Relaxed point defects in MgSiSe3 (Cmc21)

Each is one defect in a periodic cell, named by the atoms that it adds and removes. Nearby atoms may have rearranged, and its site needn't be the most stable one. Unless it was free, the lattice is the bulk crystal's, which may come from another functional.

Mg in place of one Si atom (Mg21Se60Si19, charge -2), relaxed in r2SCAN+rVV10:
100
Lattice="0 0 12.532 -9.2911 -10.2288 0 9.2911 -10.2288 0" pbc="T T T"
Mg -0.003 -16.913 0.031
Mg -1.864 -6.732 -0.001
Mg 1.859 -6.735 0.001
Se -1.885 -16.019 1.724
Se 1.878 -16.014 1.723
Se -3.711 -5.796 1.703
Se -0.003 -5.814 1.719
Se 3.707 -5.799 1.704
Se -0.002 -19.174 1.849
Se -5.574 -8.962 1.843
Se -1.866 -8.967 1.846
Se 1.859 -8.97 1.847
Se 5.567 -8.964 1.843
Se -1.857 -2.201 1.845
Se 1.846 -2.203 1.84
Se -3.731 -12.469 1.86
Se 3.72 -12.465 1.857
Se -0.001 -12.395 1.882
Si -1.868 -18.029 2.777
Si 1.862 -18.024 2.776
Si -3.726 -7.81 2.764
Si -0.004 -7.835 2.77
Si 3.719 -7.812 2.764
Mg -0.004 -3.538 3.137
Mg -5.589 -13.765 3.158
Mg 5.576 -13.763 3.157
Mg -1.843 -13.726 3.27
Mg 1.837 -13.725 3.271
Se -0.002 -14.731 4.756
Se 2.122 -11.431 4.848
Se -3.787 -14.674 4.879
Se 3.779 -14.671 4.881
Se -2.131 -11.438 4.851
Se -1.835 -4.471 4.856
Se 1.824 -4.477 4.857
Se -1.86 -18.316 4.973
Se 1.855 -18.312 4.972
Se -5.678 -11.518 4.986
Se 5.668 -11.519 4.984
Se -0.004 -8.09 4.972
Se -3.741 -8.019 4.966
Se 3.735 -8.022 4.966
Se -0.003 -1.293 4.994
Si -3.755 -12.603 5.864
Si 3.743 -12.6 5.862
Mg -0.002 -12.511 5.943
Si 1.828 -2.452 5.904
Si -1.835 -2.448 5.904
Mg -0.003 -16.852 6.163
Mg -5.607 -6.684 6.259
Mg -1.863 -6.738 6.263
Mg 1.856 -6.743 6.264
Mg 5.602 -6.688 6.259
Se -1.846 -15.998 7.981
Se 1.84 -15.994 7.98
Se -3.715 -5.804 7.98
Se -0.003 -5.837 7.99
Se 3.708 -5.807 7.98
Se -0.002 -19.169 8.11
Se -3.755 -12.416 8.086
Se 3.746 -12.418 8.085
Se -1.875 -8.998 8.124
Se 1.865 -9 8.125
Se 5.585 -8.954 8.116
Se -5.589 -8.95 8.117
Se -1.844 -2.225 8.113
Se 1.834 -2.226 8.113
Se -0.002 -12.236 8.353
Si -1.85 -18.009 9.028
Si 1.845 -18.005 9.027
Si -0.005 -7.861 9.034
Si -3.721 -7.817 9.031
Si 3.715 -7.822 9.028
Mg -5.56 -13.753 9.387
Mg 5.551 -13.749 9.387
Mg -1.794 -13.638 9.379
Mg 1.786 -13.637 9.381
Mg -0.004 -3.558 9.404
Se -3.695 -14.659 11.083
Se 3.688 -14.658 11.085
Se -1.867 -4.453 11.122
Se 1.857 -4.458 11.121
Se -1.849 -18.268 11.232
Se 1.844 -18.262 11.23
Se -0.002 -14.66 11.184
Se -0.003 -8.073 11.243
Se 3.727 -8.051 11.234
Se -3.735 -8.045 11.238
Se -0.003 -1.287 11.248
Se -5.592 -11.519 11.256
Se -1.896 -11.486 11.318
Se 1.887 -11.488 11.324
Se 5.59 -11.519 11.257
Si -3.724 -12.67 12.195
Si 3.72 -12.669 12.195
Si -0.006 -12.64 12.218
Si -1.857 -2.434 12.173
Si 1.853 -2.436 12.169
Mg -5.595 -6.685 12.518
Mg 5.589 -6.689 12.517
